Relaxed surfaces of NdNb3O9 (Pna21)

Miller indices refer to the conventional cell with roughly a = 6.5 Å, b = 12.5 Å, c = 7.7 Å. A slab's termination, or an adsorbate's site, needn't be the most stable one. Unless it was free, the lattice is the bulk crystal's, which may come from another functional.

A (010) slab (24 Nb, 8 Nd and 72 O atoms), relaxed in r2SCAN with the first 40 atoms held:
104
Lattice="7.6554 0 0 0 13.0606 0 0 0 28.0124" pbc="T T F"
Nb 5.607 0.009 12.034
Nb 5.607 6.539 12.034
Nb 1.779 6.521 12.068
Nb 1.779 13.052 12.068
Nd 0 3.606 12.388
O 7.645 6.069 12.394
Nd 0 10.136 12.388
O 7.645 12.599 12.394
O 1.705 1.884 12.546
O 5.982 1.863 12.542
O 1.705 8.415 12.546
O 5.982 8.394 12.542
O 2.258 6.407 14.005
O 5.428 6.383 14.007
O 2.258 12.937 14.005
O 5.428 12.913 14.007
O 1.725 3.921 14.139
O 5.958 3.904 14.138
O 5.958 10.434 14.138
O 1.725 10.451 14.139
O 3.846 2.127 14.231
O 3.846 8.658 14.231
O 0.017 1.959 14.542
O 0.017 8.49 14.542
Nb 1.968 1.878 14.741
Nb 5.752 1.853 14.736
Nb 1.968 8.408 14.741
Nb 5.752 8.383 14.736
Nb 1.968 5.143 15.606
Nb 5.752 5.118 15.611
Nb 5.752 11.648 15.611
Nb 1.968 11.673 15.606
O 0.017 5.225 15.805
O 0.017 11.755 15.805
O 3.846 5.393 16.116
O 3.846 11.923 16.116
O 5.958 0.639 16.209
O 1.725 0.656 16.208
O 1.725 7.186 16.208
O 5.958 7.169 16.209
O 5.85 3.021 7.695
O 1.838 9.56 7.693
O 5.752 12.332 7.841
O 7.595 1.148 7.92
O 5.784 5.695 7.948
O 1.946 5.813 7.858
O 0.098 7.672 7.922
O 1.894 12.238 7.951
O 3.771 1.104 8.054
O 3.921 7.642 8.064
Nb 1.675 1.042 8.435
Nb 6.019 7.556 8.442
Nb 5.546 1.229 8.475
O 1.921 2.981 8.524
Nb 2.146 7.771 8.476
O 5.778 9.496 8.539
Nb 5.77 4.217 9.119
Nb 1.92 10.759 9.118
Nb 1.938 4.688 9.296
Nb 5.756 11.216 9.284
O 3.827 4.576 9.573
O 3.861 11.106 9.551
O 7.575 4.261 9.836
O 0.11 10.797 9.844
O 5.247 2.438 10.001
O 2.428 8.979 10.002
O 6.076 0.125 10.12
O 1.605 6.678 10.13
O 1.537 0.709 10.236
O 6.151 7.205 10.238
O 2.092 4.59 11.503
O 5.541 4.692 11.531
O 5.563 11.119 11.507
O 2.154 11.247 11.53
O 3.825 0.465 11.75
Nd 3.865 2.979 11.841
O 3.805 6.983 11.753
Nd 3.789 9.508 11.842
O 5.361 3.121 16.341
O 2.197 3.161 16.311
O 2.341 9.663 16.342
O 5.508 9.682 16.314
O 1.761 5.196 17.788
O 6.002 5.155 17.845
O 1.698 11.695 17.835
O 5.935 11.717 17.8
Nd 0.037 0.373 17.881
Nd 0.002 6.906 17.881
O 7.557 2.858 18.235
Nb 5.633 3.155 18.21
O 0.141 9.395 18.247
Nb 2.063 9.691 18.21
Nd 3.907 6.27 18.309
Nd 3.794 12.802 18.311
Nb 1.872 3.314 18.692
Nb 5.821 9.843 18.705
O 2.163 1.405 18.848
O 5.421 1.416 18.816
O 5.537 7.931 18.85
O 2.282 7.95 18.808
O 3.953 3.864 18.862
O 3.739 10.398 18.871
O 1.489 3.916 20.26
O 6.202 10.434 20.277

A (110) slab (24 Nb, 8 Nd and 72 O atoms), relaxed in r2SCAN with the first 38 atoms held:
104
Lattice="7.6554 0 0 0 14.0947 0 0 0 27.8966" pbc="T T F"
O 1.601 3.315 11.831
O 6.085 3.302 11.851
O 0.018 5.642 11.93
O 2.258 10.235 12.07
O 5.428 10.226 12.092
O 1.725 12.548 12.4
O 5.958 12.541 12.415
O 5.533 7.248 12.495
O 2.154 7.261 12.478
O 2.154 1.085 12.934
O 5.533 1.078 12.954
O 2.13 4.902 13.547
Nd 0 13.954 13.49
O 5.552 4.893 13.562
Nd 0 7.504 13.803
O 3.844 2.813 13.946
Nb 1.924 3.034 13.941
Nb 1.968 11.068 13.931
O 3.846 11.635 13.946
O 0.018 2.459 13.95
Nb 5.796 3.027 13.966
Nb 5.752 11.061 13.956
O 0.017 11.282 13.951
Nd 3.828 6.59 14.094
O 1.725 9.202 14.335
O 5.958 9.193 14.35
Nd 3.828 0.141 14.407
O 1.705 13.016 14.943
O 5.982 13.01 14.963
O 1.705 6.846 15.401
O 5.982 6.833 15.418
O 5.552 1.547 15.497
O 2.13 1.554 15.481
O 1.601 3.869 15.805
O 6.085 3.86 15.827
O 3.846 8.453 15.967
O 2.258 10.793 16.046
O 5.428 10.78 16.066
O 0.022 5.882 7.745
O 2.397 7.782 7.679
O 5.277 7.763 7.692
O 3.816 5.426 7.822
Nb 1.923 6.173 8.303
Nb 5.814 6.183 8.336
Nd 3.835 9.539 8.522
Nd 3.838 3.171 8.903
O 1.812 2.084 9.215
O 5.871 2.09 9.232
O 1.784 9.904 9.612
O 5.886 9.903 9.62
O 2.143 4.654 9.661
O 5.527 4.666 9.662
O 1.547 6.942 10.013
O 6.193 6.948 10.027
O 3.839 11.485 10.041
O 2.194 13.615 10.125
O 5.483 13.607 10.134
O 0.011 11.813 10.297
O 3.839 8.399 10.502
Nb 1.926 11.834 10.669
Nb 5.772 11.828 10.68
O 3.838 1.836 10.848
Nb 1.89 1.32 10.857
Nb 5.766 1.313 10.864
Nb 1.819 8.623 11.085
Nb 5.696 8.614 11.08
O 0.008 0.902 11.244
Nb 1.901 5.226 11.518
Nb 5.8 5.206 11.539
O 3.847 5.418 11.619
O 7.652 8.691 11.637
O 3.824 5.403 16.26
O 0.019 8.677 16.278
Nb 1.972 8.888 16.357
Nb 5.728 8.869 16.379
O 3.836 13.193 16.653
Nb 1.869 5.481 16.817
Nb 5.647 5.472 16.811
O 0.011 12.258 17.048
Nb 1.938 12.781 17.033
Nb 5.717 12.774 17.04
Nb 1.944 2.266 17.217
Nb 5.754 2.26 17.228
O 0.012 5.696 17.395
O 3.839 2.282 17.6
O 1.655 0.488 17.762
O 6.022 0.48 17.772
O 0.011 2.61 17.856
O 2.365 7.147 17.87
O 5.375 7.153 17.884
O 1.699 9.429 18.235
O 5.97 9.441 18.236
O 2.058 4.192 18.276
O 5.612 4.191 18.284
O 2.043 12.004 18.665
O 5.64 12.011 18.682
Nd 0.011 10.924 18.993
Nd 0.007 4.556 19.374
Nb 1.986 7.912 19.561
Nb 5.751 7.921 19.593
O 7.643 8.669 20.075
O 1.449 6.331 20.204
O 6.224 6.313 20.218
O 3.85 8.213 20.151

A (010) slab (12 Nb, 4 Nd and 36 O atoms), relaxed in r2SCAN:
52
Lattice="6.5303 0 0 0 7.6554 0 0 0 27.1466" pbc="T T F"
O 1.548 3.831 7.329
O 2.138 0.003 7.625
Nb 1.983 1.99 7.941
Nb 1.984 5.675 7.943
O 3.695 2.395 8.176
O 3.695 5.265 8.177
O 6.504 1.629 8.471
O 6.507 6.031 8.472
O 1.947 2.177 9.904
O 1.948 5.487 9.906
Nd 3.709 3.83 10.197
O 6.131 3.83 10.17
Nb 6.456 1.856 10.276
Nb 6.455 5.79 10.276
O 0.523 0.002 10.71
O 4.648 1.661 10.869
O 4.648 6.001 10.87
Nd 2.912 0.003 10.96
O 0.142 2.158 12.418
O 0.143 5.505 12.417
O 2.652 1.788 12.487
O 2.653 5.875 12.488
O 4.462 3.832 12.635
O 4.571 0.004 12.948
Nb 4.703 1.951 13.181
Nb 4.704 5.711 13.181
Nb 1.438 1.951 13.965
Nb 1.439 5.711 13.966
O 1.306 0.004 14.199
O 1.197 3.832 14.511
O 5.918 1.788 14.66
O 3.407 2.158 14.728
O 3.408 5.505 14.729
O 5.919 5.875 14.659
Nd 6.177 0.003 16.187
O 1.383 1.661 16.278
O 1.383 6.001 16.276
O 3.788 0.002 16.436
Nb 3.191 1.856 16.87
Nd 0.444 3.83 16.95
Nb 3.19 5.79 16.87
O 2.866 3.83 16.976
O 5.212 2.177 17.242
O 5.214 5.487 17.241
O 3.239 1.629 18.676
O 3.241 6.031 18.675
O 0.43 2.395 18.971
O 0.43 5.265 18.969
Nb 5.249 1.99 19.205
Nb 5.249 5.675 19.204
O 5.404 0.003 19.522
O 4.813 3.831 19.817

A (011) slab (24 Nb, 8 Nd and 72 O atoms), relaxed in r2SCAN with the first 38 atoms held:
104
Lattice="6.5303 0 0 0 14.6499 0 0 0 28.5279" pbc="T T F"
O 3.726 0.287 11.96
Nd 6.189 0.288 11.971
Nb 4.652 4.059 11.968
Nd 3.606 7.613 11.971
O 6.069 7.612 11.96
Nb 5.143 11.384 11.968
Nb 1.387 3.323 12.42
Nb 1.878 10.647 12.42
O 5.875 2.682 12.527
O 3.921 10.007 12.527
O 3.389 2.846 13.051
O 6.407 10.171 13.051
O 1.381 1.313 13.342
O 4.403 5.475 13.302
O 1.884 8.638 13.342
O 5.393 12.8 13.302
Nb 3.274 0.944 13.655
Nb 6.521 8.269 13.655
O 5.128 0.707 14.241
O 4.667 8.032 14.241
O 1.138 3.869 14.287
O 2.127 11.194 14.287
O 0.147 6.494 14.535
O 3.118 13.819 14.535
O 2.627 6.658 15.054
O 0.639 13.983 15.054
Nb 4.677 6.041 15.191
Nb 5.118 13.366 15.191
Nd 0.341 1.713 15.588
O 2.804 1.703 15.581
Nb 1.412 5.295 15.648
O 0.461 9.028 15.581
Nd 2.924 9.038 15.588
Nb 1.853 12.62 15.648
O 3.412 4.505 15.754
O 6.383 11.83 15.754
O 5.892 4.893 16.137
O 3.904 12.218 16.137
O 5.114 2.523 7.293
O 4.682 9.848 7.293
O 2.375 7.138 7.925
O 0.89 14.463 7.925
O 2.457 2.58 8.453
O 0.809 9.905 8.453
Nb 4.469 2.011 8.797
Nb 5.327 9.336 8.797
O 3.41 0.333 9.061
Nb 1.399 1.069 9.104
O 0.48 4.917 9.15
Nd 2.761 5.011 9.142
O 6.386 7.658 9.061
Nb 1.866 8.394 9.104
O 2.785 12.242 9.15
Nd 0.504 12.336 9.142
O 5.989 1.196 9.674
O 3.806 8.521 9.674
O 4.464 3.431 10.117
O 5.332 10.756 10.117
Nb 6.469 6.138 10.354
Nb 3.326 13.463 10.354
O 4.571 5.903 10.531
O 1.821 6.87 10.497
O 5.224 13.228 10.531
O 1.444 14.195 10.497
O 1.418 2.185 10.94
O 1.847 9.51 10.94
O 2.602 4.56 11.545
O 0.663 11.885 11.545
O 0.055 4.84 11.853
O 3.211 12.165 11.853
O 4.551 7.188 16.74
O 5.244 14.513 16.74
Nb 3.266 2.927 16.913
Nb 0 10.251 16.913
O 1.422 3.608 17.04
O 1.843 10.933 17.04
O 5.148 2.489 17.074
O 4.647 9.814 17.074
O 1.17 6.189 17.42
O 2.095 13.514 17.42
O 0.79 1.066 17.854
O 2.476 8.391 17.854
O 3.212 1.559 18.454
Nd 6.139 4.321 18.483
O 0.053 8.884 18.454
Nd 3.656 11.646 18.483
Nb 5.311 0.883 18.573
O 3.769 4.313 18.571
Nb 4.484 8.208 18.573
O 6.026 11.638 18.571
Nb 1.196 7.316 18.843
Nb 2.069 14.641 18.843
O 5.708 6.765 19.255
O 4.087 14.09 19.255
O 5.617 2.295 19.63
O 4.179 9.62 19.63
O 3.04 7.153 19.8
O 0.226 14.478 19.8
O 1.226 5.342 19.936
O 2.039 12.667 19.936
Nb 3.103 5.214 20.099
Nb 0.162 12.539 20.099
O 3.733 4.613 21.576
O 6.063 11.938 21.576

A (100) slab (24 Nb, 8 Nd and 72 O atoms), relaxed in r2SCAN with the first 40 atoms held:
104
Lattice="7.6554 0 0 0 12.4906 0 0 0 28.7008" pbc="T T F"
O 0.017 9.999 11.99
Nb 1.968 9.8 12.071
Nb 5.752 9.805 12.096
O 1.705 11.996 12.065
O 5.982 11.999 12.086
Nb 1.924 3.56 12.537
O 2.154 5.754 12.547
Nb 5.796 3.555 12.562
O 3.844 3.754 12.644
O 5.533 5.75 12.569
O 0.018 4.065 12.812
O 1.725 8.333 13.294
O 5.958 8.333 13.311
O 3.817 0.343 13.488
Nd 0 6.583 13.608
O 1.601 1.956 13.802
O 6.085 1.954 13.826
Nb 5.607 0.017 13.94
Nb 1.779 12.474 13.958
O 2.258 10.536 14.073
O 5.428 10.534 14.096
Nd 3.828 5.908 14.29
O 7.645 12.148 14.41
O 2.13 4.158 14.588
O 5.552 4.157 14.605
O 3.846 8.426 15.087
O 1.705 6.74 15.33
O 0.017 8.737 15.255
Nb 1.968 8.936 15.336
O 5.982 6.737 15.351
Nb 5.752 8.93 15.362
O 2.154 0.491 15.813
O 5.533 0.495 15.834
Nb 1.924 2.685 15.802
Nb 5.796 2.691 15.827
O 3.844 2.491 15.909
O 0.018 2.18 16.077
O 1.725 10.402 16.559
O 5.958 10.403 16.576
O 3.817 5.903 16.753
O 2.022 3.453 7.762
O 5.632 3.48 7.777
Nd 3.808 4.793 8.14
O 0.034 8.84 8.387
O 3.851 8.99 8.369
O 1.95 6.798 8.776
O 5.75 6.82 8.77
Nb 1.952 8.759 8.967
Nb 5.752 8.756 8.973
O 2.213 0.612 9.177
O 5.456 0.631 9.187
Nb 1.898 2.428 9.306
Nb 5.763 2.451 9.317
O 0.006 2.038 9.577
O 3.829 2.982 9.555
O 1.677 10.371 9.925
O 6.024 10.379 9.923
O 3.835 5.821 10.322
Nd 0.002 12.141 10.32
O 1.543 4.296 10.427
O 6.136 4.302 10.449
Nb 1.804 6.118 10.686
Nb 5.695 6.097 10.686
O 2.253 8.196 10.797
O 5.452 8.205 10.807
Nd 3.832 0.27 11.025
O 7.652 6.612 11.051
O 2.162 2.073 11.364
O 5.512 2.08 11.38
O 3.848 10.296 11.728
Nd 0.005 12.066 16.85
O 1.591 4.285 17.007
O 6.086 4.287 17.029
Nb 1.905 6.261 17.292
Nb 5.645 6.255 17.29
O 2.267 8.185 17.308
O 5.412 8.186 17.327
Nd 3.834 0.311 17.574
O 7.655 6.582 17.659
O 2.187 2.11 17.78
O 5.49 2.112 17.792
O 0.011 10.167 18.541
O 3.837 10.271 18.497
O 1.662 12.276 18.568
O 6.018 12.283 18.578
Nb 1.914 9.724 18.809
Nb 5.76 9.739 18.838
Nb 1.943 3.5 19.055
Nb 5.731 3.506 19.062
O 2.063 5.653 19.113
O 5.589 5.66 19.118
O 3.834 3.726 19.349
O 0 4.075 19.465
O 1.554 8.27 19.781
O 6.111 8.28 19.806
Nd 7.654 6.492 19.958
O 3.833 0.372 20.247
Nb 1.847 0.091 20.352
Nb 5.842 0.109 20.36
O 1.772 2.175 20.35
O 5.889 2.172 20.364
O 2.069 10.738 20.572
O 5.597 10.749 20.582
O 0.01 0.144 21.026
